Relaxed structures from a DFT study of the aqueous cleavage of the Si-Si bond of SiH(SiH3)F-SiH3 (a cluster model of silicon) by OH⁻; 3 further explicit waters

They can include metastable forms and fragments. Learned potentials proposed many of the starting structures.

The reactants' complex (1 F, 14 H, 4 O and 3 Si atoms, charge -1, singlet), relaxed in B3LYP-D4 in a continuum of water:
22
pbc="F F F"
F 0.318 0.43 -3.331
Si 0.387 0.439 -1.657
Si 0.018 2.683 -1.08
Si 2.52 -0.407 -1.165
O 0.332 0.378 0.887
O -0.032 -2.115 1.651
O -2.548 -2.131 1.693
O -2.518 0.497 1.436
H -0.725 -0.478 -1.316
H 0.082 3.553 -2.287
H 1.057 3.148 -0.125
H -1.316 2.869 -0.451
H 3.266 0.546 -0.302
H 3.313 -0.617 -2.409
H 2.428 -1.709 -0.454
H 1.013 0.793 1.437
H 0.279 -2.724 0.964
H -1.091 -2.174 1.636
H 0.26 -0.577 1.199
H -2.897 -2.547 0.892
H -1.571 0.653 1.261
H -2.575 -0.51 1.52

The products' complex (1 F, 14 H, 4 O and 3 Si atoms, charge -1, singlet), relaxed in B3LYP-D4 in a continuum of water:
22
pbc="F F F"
F 2.462 1.788 -1.856
Si 1.57 1.266 -0.559
Si 3.036 -0.216 0.55
Si -0.894 -0.182 2.302
O 0.214 0.596 -1.032
O -3.029 -1.154 -1.408
O -2.22 1.54 -1.153
O -0.323 -1.949 -1.293
H 1.381 2.53 0.215
H 2.588 -0.5 1.941
H 4.417 0.339 0.633
H 3.117 -1.517 -0.171
H -1.21 -0.487 3.721
H -2.154 0.091 1.572
H -0.013 1.008 2.252
H -0.058 -0.982 -1.175
H -2.126 -1.541 -1.368
H -2.3 2.025 -1.987
H -0.204 -1.348 1.701
H -1.256 1.242 -1.114
H -0.138 -2.362 -0.437
H -2.858 -0.188 -1.334

An intermediate (1 F, 14 H, 4 O and 3 Si atoms, charge -1, singlet), relaxed in B3LYP-D4 in a continuum of water:
22
pbc="F F F"
F -1.623 -1.096 -0.916
Si -0.271 -0.838 0.405
Si 1.157 -0.542 -1.447
Si -0.715 -3.061 1.032
O 0.926 -0.434 1.695
O -0.29 3.058 -0.646
O -2.381 1.429 -1.645
O 1.391 2.189 1.365
H -1.143 0.25 0.913
H 2.571 -0.231 -1.08
H 0.706 0.545 -2.362
H 1.203 -1.784 -2.275
H 0.228 -3.602 2.055
H -2.086 -3.203 1.606
H -0.654 -3.988 -0.135
H 1.735 -0.967 1.694
H 0.305 3.222 -1.393
H -1.647 1.968 -1.276
H 1.259 1.218 1.555
H -2.147 0.504 -1.412
H 1.176 2.641 2.195
H 0.3 2.723 0.074

An intermediate (1 F, 14 H, 4 O and 3 Si atoms, charge -1, singlet), relaxed in B3LYP-D4 in a continuum of water:
22
pbc="F F F"
F -1.206 -0.92 1.99
Si -0.439 0.537 2.03
Si 1.863 0.07 2.126
Si 1.399 1.421 -1.526
O -0.872 1.376 0.697
O -0.915 -1.413 -2.112
O -0.373 -3.01 0.095
O -2.809 0.257 -0.972
H -1.006 1.194 3.229
H 2.272 -0.811 1.005
H 2.151 -0.629 3.408
H 2.647 1.33 2.087
H 2.876 1.415 -1.167
H 1.444 2.453 -2.643
H 1.405 0.174 -2.411
H -0.131 1.439 -0.057
H -1.614 -0.809 -1.765
H -0.131 -0.843 -2.211
H -0.553 -2.461 -0.706
H -0.655 -2.443 0.831
H -2.208 0.732 -0.354
H -3.143 0.94 -1.572
